Relaxed structures from a DFT study of gaseous GeCl3(NHMe); name: trichloro(methylamino)germane

They can include metastable forms and fragments. An ion may have rearranged or come apart. Learned potentials proposed many of the starting structures.

The neutral form of GeCl3(NHMe) (1 C, 3 Cl, 1 Ge, 4 H and 1 N atoms, singlet), relaxed in ωB97X-D3(BJ):
10
pbc="F F F"
Ge 0.557 1.203 -0.236
Cl -0.393 1.692 -2.066
Cl -0.486 2.28 1.283
Cl 2.57 1.858 -0.25
C -0.753 -1.25 0.148
N 0.537 -0.578 -0.012
H -1.227 -1.059 1.117
H -1.433 -0.914 -0.638
H -0.619 -2.327 0.027
H 1.247 -0.906 0.627

The cation of GeCl3(NHMe) (1 C, 3 Cl, 1 Ge, 4 H and 1 N atoms, charge +1, doublet), relaxed in ωB97X-D3(BJ):
10
pbc="F F F"
Ge 0.447 1.268 -0.782
Cl 0 0.444 -2.639
Cl -1.08 2.421 0.033
Cl 2.366 2.029 -0.567
C -0.671 -1.145 0.612
N 0.452 -0.301 0.381
H -0.885 -1.161 1.693
H -1.542 -0.813 0.051
H -0.401 -2.179 0.349
H 1.313 -0.562 0.868

The anion of GeCl3(NHMe) (1 C, 3 Cl, 1 Ge, 4 H and 1 N atoms, charge -1, doublet), relaxed in ωB97X-D3(BJ):
10
pbc="F F F"
Ge 0.632 1.331 -0.427
Cl -1.045 1.462 -2.072
Cl -0.496 2.182 1.332
Cl 2.884 1.478 0.339
C -0.699 -1.162 0.088
N 0.566 -0.498 -0.177
H -1.152 -0.878 1.05
H -1.41 -0.908 -0.699
H -0.563 -2.251 0.078
H 1.284 -0.756 0.487

The neutral form of GeCl2(NHMe) (1 C, 2 Cl, 1 Ge, 4 H and 1 N atoms, doublet), relaxed in ωB97X-D3(BJ):
9
pbc="F F F"
Ge -1.621 -0.134 0.119
Cl -1.87 0.844 -1.796
Cl -2.552 -2.083 0.058
C 1.171 0.56 0.14
N 0.162 -0.485 0.266
H 0.858 1.272 -0.625
H 2.116 0.116 -0.185
H 1.347 1.107 1.073
H 0.389 -1.195 0.95

The cation of GeCl2(NHMe) (1 C, 2 Cl, 1 Ge, 4 H and 1 N atoms, charge +1, singlet), relaxed in ωB97X-D3(BJ):
9
pbc="F F F"
Ge -0.41 -1.465 0.12
Cl -2.234 -1.404 -0.81
Cl 0.281 -3.249 0.855
C 0.169 1.315 -0.206
N 0.536 -0.029 0.276
H -0.807 1.281 -0.687
H 0.124 2.005 0.637
H 0.909 1.657 -0.929
H 1.431 -0.11 0.743

The anion of GeCl2(NHMe) (1 C, 2 Cl, 1 Ge, 4 H and 1 N atoms, charge -1, singlet), relaxed in ωB97X-D3(BJ):
9
pbc="F F F"
Ge -1.398 0.689 0.725
Cl -2.229 -0.204 -1.306
Cl -2.211 -0.973 2.106
C 1.14 0.32 -0.488
N 0.319 -0.096 0.636
H 0.812 -0.093 -1.454
H 2.195 0.05 -0.338
H 1.102 1.413 -0.581
H 0.268 -1.105 0.698
